Relaxed structures from a DFT study of the reaction AlCl3(g) → AlCl2* + Cl* (dissociative adsorption; AlCl2 goes to the N rest atom and Cl to the Ga adatom) at an adatom and the nearest rest atom (bare Ga and bare N) on clean GaN(000-1)-2×2 with Ga adatoms

They can include metastable forms and reference structures, such as a clean host or a free molecule. Learned potentials proposed many of the starting structures, and made any amorphous part.

A slab (AlCl3Ga51H18N51), relaxed in r2SCAN+rVV10 with the first 45 atoms held:
124
Lattice="11.0051 0 0 -5.5026 9.5307 0 0 0 27.5" pbc="T T F"
H 0.884 0.057 6
H 2.359 0.795 6
H 7.762 2.325 6
H 6.386 3.234 6
H 7.861 3.972 6
H 2.26 5.502 6
H 0.884 6.411 6
H 2.359 7.149 6
H -3.243 8.679 6
N 1.834 0 6.337
N 7.337 3.177 6.337
N 1.834 6.354 6.337
H 7.337 0 6.707
H -0.917 1.588 6.707
H 4.586 1.588 6.707
H 1.834 3.177 6.707
H -0.917 4.765 6.707
H 4.585 4.765 6.707
H -3.668 6.354 6.707
H -0.917 7.942 6.707
H 4.585 7.942 6.707
Ga 1.834 0 8.277
Ga 7.337 0 8.277
Ga -0.917 1.588 8.277
Ga 4.586 1.588 8.277
Ga 1.834 3.177 8.277
Ga 7.337 3.177 8.277
Ga -0.917 4.765 8.277
Ga 4.585 4.765 8.277
Ga -3.668 6.354 8.277
Ga 1.834 6.354 8.277
Ga -0.917 7.942 8.277
Ga 4.585 7.942 8.277
N 3.668 0 8.915
N 9.171 0 8.915
N 0.917 1.588 8.915
N 6.42 1.588 8.915
N -1.834 3.177 8.915
N 3.668 3.177 8.915
N 0.917 4.765 8.915
N 6.42 4.765 8.915
N -1.834 6.354 8.915
N 3.668 6.354 8.915
N -4.585 7.942 8.915
N 0.917 7.942 8.915
Ga 3.662 3.187 10.849
Ga 9.17 0.003 10.856
Ga 0.918 1.585 10.855
Ga 6.434 1.59 10.861
Ga 9.167 3.173 10.869
Ga 0.923 4.768 10.869
Ga 6.421 4.763 10.855
Ga -1.836 6.356 10.856
Ga 3.664 6.35 10.869
Ga -4.58 7.943 10.869
Ga 0.919 7.939 10.855
Ga -1.843 9.52 10.861
N 4.586 1.587 11.445
N 1.83 0.01 11.525
N -0.905 1.589 11.514
N 1.83 3.166 11.52
N 7.33 3.185 11.525
N -0.916 4.764 11.476
N 4.597 4.764 11.52
N 7.33 6.344 11.513
N 1.829 6.363 11.52
N -0.905 7.944 11.519
N 4.586 7.941 11.476
N 1.827 9.521 11.519
Ga 4.585 1.588 13.347
Ga -0.917 4.765 13.408
Ga 4.586 7.942 13.407
Ga 1.809 0.025 13.478
Ga -0.899 1.588 13.468
Ga 1.809 3.151 13.473
Ga 7.328 3.212 13.478
Ga 4.621 4.775 13.473
Ga 7.327 6.337 13.469
Ga 1.825 6.369 13.474
Ga -0.882 7.932 13.472
Ga 1.825 9.495 13.473
N 3.683 0.024 14.027
N 9.17 0 14.039
N 6.391 1.588 14.027
N 3.683 3.152 14.025
N 9.17 3.176 14.04
N 0.918 4.764 14.04
N -1.834 6.355 14.038
N 3.669 6.352 14.04
N -4.584 7.942 14.04
N 0.906 1.588 14.268
N 6.425 4.775 14.267
N 0.922 7.933 14.268
Ga 3.697 0.048 15.913
Ga 6.364 1.587 15.913
Ga 3.696 3.128 15.913
Ga -1.787 3.273 15.972
Ga 0.81 4.757 15.971
Ga -1.774 6.265 15.97
Ga 3.729 6.442 15.972
Ga 6.313 7.949 15.971
Ga 3.715 9.434 15.97
Ga 0.895 1.588 16.361
Ga 6.431 4.785 16.362
Ga 0.929 7.922 16.36
N -0.917 4.765 16.635
N 4.585 7.942 16.636
N 7.379 0.104 16.705
N 4.586 1.588 16.743
N 7.378 3.071 16.706
N 1.905 3.265 16.706
N 4.474 4.748 16.706
N -1.029 7.958 16.705
N -3.598 9.442 16.705
N 9.93 1.587 16.77
N 1.913 6.217 16.77
N -3.589 6.49 16.771
Ga 8.19 1.587 17.733
Ga 2.783 4.71 17.733
Ga -2.719 7.997 17.734
Al 4.585 1.588 18.568
Cl 6.561 1.586 19.628
Cl 3.597 3.298 19.629
Cl -1.906 9.405 19.628
